Relaxed structures: P63/mmc Ti3AlC2(0001) on Im-3m W(110)

5 cells of Ti3AlC2(0001) on 6 of W(110), with [1-100] along [1-1-1]; the film is strained by +3.0% and +0.9% in the plane and −1.1% along its normal. The learned potential PET-MAD placed the film on the substrate, for up to three pairs of terminations. DFT then relaxed up to 6 Å on each side of the interface, with the rest of the substrate held and the rest of the film rigid, and the same atoms of each slab alone.

The interface (10 Al, 20 C, 30 Ti and 36 W atoms), relaxed in r2SCAN+rVV10:
96
Lattice="5.4713 0 0 -2.7356 7.7376 0 0 0 43.2" pbc="T T F"
W 0.913 1.292 6.788
W 3.648 1.292 6.788
W 0.001 3.872 6.788
W 2.736 3.872 6.788
W -0.911 6.451 6.788
W 1.825 6.451 6.788
W 0.001 0.001 8.939
W 2.737 0.001 8.939
W -0.911 2.58 8.939
W 1.825 2.58 8.939
W -1.823 5.16 8.939
W 0.913 5.16 8.939
W 0.912 1.29 11.167
W 3.648 1.29 11.167
W 0 3.869 11.167
W 2.736 3.869 11.167
W -0.912 6.448 11.167
W 1.824 6.448 11.167
W 1.822 2.572 13.399
W 4.556 2.574 13.4
W 0.91 5.15 13.4
W 3.645 5.151 13.395
W -0.004 7.728 13.393
W 2.734 7.728 13.402
W 0.912 1.269 15.628
W 3.647 1.276 15.631
W -0.015 3.86 15.629
W 2.719 3.858 15.642
W -0.906 6.423 15.639
W 1.822 6.43 15.624
W 4.478 2.501 17.82
W 1.782 2.595 17.849
W -2.661 7.717 17.816
W 0.869 5.126 17.882
W 3.628 5.133 17.878
W 0.053 7.707 17.877
Ti 2.11 1.471 20.325
Ti -0.558 3.133 20.329
Ti 2.14 4.587 20.323
Ti -0.645 6.185 20.287
Ti 2.027 7.679 20.341
C 3.932 1.532 21.384
C 1.223 3.046 21.405
C -1.533 4.619 21.408
C 1.178 6.137 21.404
C -1.579 7.696 21.4
Ti 0.275 1.507 22.668
Ti 3.028 3.05 22.668
Ti 0.29 4.616 22.671
Ti 3.017 6.151 22.673
Ti 0.274 7.697 22.672
C 2.109 1.508 23.957
C -0.624 3.053 23.965
C 2.109 4.601 23.962
C -0.629 6.15 23.957
C 2.105 7.697 23.961
Ti 3.926 1.508 25.012
Ti 1.19 3.055 25.012
Ti -1.546 4.603 25.012
Ti 1.19 6.15 25.012
Ti -1.546 7.698 25.012
Al 0.276 1.507 27.28
Al 3.012 3.055 27.28
Al 0.276 4.602 27.28
Al 3.012 6.15 27.28
Al 0.276 7.697 27.28
Ti 3.925 1.509 29.548
Ti 1.19 3.057 29.548
Ti -1.546 4.604 29.548
Ti 1.19 6.152 29.548
Ti -1.546 7.699 29.548
C 2.104 1.509 30.603
C -0.632 3.057 30.603
C 2.104 4.604 30.603
C -0.632 6.152 30.603
C 2.104 7.699 30.603
Ti 0.276 1.51 31.879
Ti 3.012 3.057 31.879
Ti 0.276 4.605 31.879
Ti 3.012 6.152 31.879
Ti 0.276 7.7 31.879
C 3.923 1.508 33.152
C 1.188 3.055 33.152
C -1.548 4.603 33.152
C 1.188 6.15 33.152
C -1.548 7.698 33.152
Ti 2.101 1.508 34.215
Ti -0.634 3.056 34.215
Ti 2.101 4.603 34.215
Ti -0.634 6.151 34.215
Ti 2.101 7.698 34.215
Al 0.3 1.509 36.437
Al 3.035 3.056 36.437
Al 0.3 4.604 36.437
Al 3.035 6.151 36.437
Al 0.3 7.699 36.437

The strained slab of P63/mmc Ti3AlC2(0001) alone (10 Al, 20 C and 30 Ti atoms), relaxed in r2SCAN+rVV10:
60
Lattice="5.4713 0 0 -2.7356 7.7376 0 0 0 30.24" pbc="T T F"
Ti 2.107 1.454 7.078
Ti -0.629 3.001 7.078
Ti 2.107 4.549 7.078
Ti -0.629 6.096 7.078
Ti 2.107 7.644 7.078
C 3.921 1.454 8.059
C 1.186 3.002 8.059
C -1.55 4.549 8.059
C 1.186 6.097 8.059
C -1.55 7.644 8.059
Ti 0.276 1.454 9.388
Ti 3.011 3.002 9.388
Ti 0.276 4.549 9.388
Ti 3.011 6.097 9.388
Ti 0.276 7.644 9.388
C 2.101 1.453 10.654
C -0.635 3.001 10.654
C 2.101 4.548 10.654
C -0.635 6.096 10.654
C 2.101 7.643 10.654
Ti 3.92 1.454 11.705
Ti 1.184 3.001 11.705
Ti -1.551 4.549 11.705
Ti 1.184 6.096 11.705
Ti -1.551 7.644 11.705
Al 0.271 1.453 13.973
Al 3.006 3.001 13.973
Al 0.271 4.548 13.973
Al 3.006 6.096 13.973
Al 0.271 7.643 13.973
Ti 3.92 1.455 16.241
Ti 1.184 3.002 16.241
Ti -1.552 4.55 16.241
Ti 1.184 6.097 16.241
Ti -1.552 7.645 16.241
C 2.098 1.455 17.295
C -0.638 3.003 17.295
C 2.098 4.55 17.295
C -0.638 6.098 17.295
C 2.098 7.645 17.295
Ti 0.27 1.456 18.572
Ti 3.006 3.003 18.572
Ti 0.27 4.551 18.572
Ti 3.006 6.098 18.572
Ti 0.27 7.646 18.572
C 3.918 1.453 19.845
C 1.182 3.001 19.845
C -1.554 4.548 19.845
C 1.182 6.096 19.845
C -1.554 7.644 19.845
Ti 2.095 1.454 20.908
Ti -0.64 3.001 20.908
Ti 2.095 4.549 20.908
Ti -0.64 6.096 20.908
Ti 2.095 7.644 20.908
Al 0.294 1.454 23.13
Al 3.03 3.002 23.13
Al 0.294 4.549 23.13
Al 3.03 6.097 23.13
Al 0.294 7.644 23.13

The interface (10 Al, 20 C, 30 Ti and 36 W atoms), relaxed in r2SCAN+rVV10:
96
Lattice="5.4713 0 0 -2.7356 7.7376 0 0 0 43.2" pbc="T T F"
W 0.913 1.292 6.944
W 3.648 1.292 6.944
W 0.001 3.872 6.944
W 2.736 3.872 6.944
W -0.911 6.451 6.944
W 1.825 6.451 6.944
W 0.001 0.001 9.095
W 2.737 0.001 9.095
W -0.911 2.58 9.095
W 1.825 2.58 9.095
W -1.823 5.16 9.095
W 0.913 5.16 9.095
W 0.912 1.29 11.323
W 3.648 1.29 11.323
W 0 3.869 11.323
W 2.736 3.869 11.323
W -0.912 6.448 11.323
W 1.824 6.448 11.323
W -0.911 2.581 13.555
W 1.824 2.581 13.556
W -1.823 5.157 13.559
W 0.91 5.157 13.557
W -0.001 7.735 13.556
W 2.734 7.735 13.555
W 0.91 1.287 15.767
W 3.647 1.292 15.784
W -0.015 3.871 15.799
W 2.728 3.878 15.791
W -0.898 6.441 15.802
W 1.834 6.439 15.788
W 2.796 0.051 17.99
W 4.506 2.538 18.007
W 1.763 2.57 17.957
W 0.926 5.189 18.044
W -2.693 7.728 17.962
W 3.651 5.127 18.069
Al 0.791 1.291 20.171
Al 2.644 3.537 20.179
Al -0.106 3.918 20.195
Al 2.118 6.437 20.196
Al -0.657 6.51 20.204
Ti 3.65 1.312 22.418
Ti 0.947 2.849 22.521
Ti 3.668 4.456 22.499
Ti 0.877 5.9 22.527
Ti -1.862 7.491 22.524
C 1.855 1.302 23.537
C -0.913 2.843 23.514
C 1.793 7.508 23.532
C 1.84 4.4 23.569
C -0.92 5.961 23.59
Ti -0.009 1.31 24.826
Ti 2.75 2.854 24.822
Ti -0.004 4.394 24.842
Ti 2.727 5.952 24.84
Ti 0.001 7.506 24.822
C 3.644 1.309 26.112
C 0.908 2.856 26.112
C 3.644 4.404 26.112
C 0.908 5.951 26.112
C -1.827 7.499 26.112
Ti 1.823 1.309 27.166
Ti -0.913 2.856 27.166
Ti 1.823 4.404 27.166
Ti -0.913 5.951 27.166
Ti 1.823 7.499 27.166
Al 0.005 1.309 29.434
Al 2.74 2.857 29.434
Al 0.005 4.404 29.434
Al 2.74 5.952 29.434
Al 0.005 7.499 29.434
Ti 1.823 1.308 31.703
Ti -0.912 2.856 31.703
Ti 1.823 4.403 31.703
Ti -0.912 5.951 31.703
Ti 1.823 7.498 31.703
C 3.646 1.308 32.753
C 0.91 2.855 32.753
C 3.646 4.403 32.753
C 0.91 5.951 32.753
C -1.826 7.498 32.753
Ti -0.002 1.308 34.011
Ti 2.734 2.856 34.011
Ti -0.002 4.403 34.011
Ti 2.734 5.951 34.011
Ti -0.002 7.498 34.011
C 1.823 1.307 35.339
C -0.913 2.854 35.339
C 1.823 4.402 35.339
C -0.913 5.949 35.339
C 1.823 7.497 35.339
Ti 3.639 1.307 36.298
Ti 0.904 2.855 36.298
Ti 3.639 4.402 36.298
Ti 0.904 5.95 36.298
Ti -1.832 7.497 36.298

The strained slab of P63/mmc Ti3AlC2(0001) alone (10 Al, 20 C and 30 Ti atoms), relaxed in r2SCAN+rVV10:
60
Lattice="5.4713 0 0 -2.7356 7.7376 0 0 0 30.24" pbc="T T F"
Al -0.001 1.303 7.108
Al 2.737 2.849 7.109
Al 0 4.399 7.108
Al 2.736 5.945 7.109
Al 0.002 7.494 7.109
Ti 3.653 1.3 9.333
Ti 0.916 2.848 9.332
Ti 3.652 4.395 9.332
Ti 0.916 5.943 9.332
Ti -1.819 7.49 9.332
C 1.831 1.299 10.395
C -0.904 2.847 10.395
C 1.831 4.395 10.394
C -0.905 5.942 10.395
C 1.832 7.489 10.395
Ti 0.005 1.301 11.668
Ti 2.74 2.848 11.668
Ti 0.005 4.396 11.668
Ti 2.74 5.943 11.668
Ti 0.005 7.49 11.668
C 3.652 1.3 12.946
C 0.916 2.847 12.946
C 3.652 4.395 12.946
C 0.916 5.942 12.946
C -1.82 7.49 12.946
Ti 1.83 1.3 14
Ti -0.905 2.847 14
Ti 1.83 4.395 14
Ti -0.905 5.942 14
Ti 1.83 7.49 14
Al 0.012 1.3 16.269
Al 2.748 2.848 16.269
Al 0.012 4.396 16.269
Al 2.748 5.943 16.269
Al 0.012 7.49 16.269
Ti 1.831 1.3 18.537
Ti -0.905 2.847 18.537
Ti 1.831 4.395 18.537
Ti -0.905 5.942 18.537
Ti 1.831 7.489 18.537
C 3.653 1.299 19.587
C 0.917 2.846 19.587
C 3.653 4.394 19.587
C 0.917 5.942 19.587
C -1.818 7.489 19.587
Ti 0.005 1.299 20.845
Ti 2.741 2.847 20.845
Ti 0.005 4.394 20.845
Ti 2.741 5.942 20.845
Ti 0.005 7.489 20.845
C 1.83 1.298 22.173
C -0.906 2.845 22.173
C 1.83 4.393 22.173
C -0.906 5.94 22.173
C 1.83 7.488 22.173
Ti 3.647 1.298 23.132
Ti 0.911 2.846 23.132
Ti 3.647 4.393 23.132
Ti 0.911 5.941 23.132
Ti -1.825 7.488 23.132
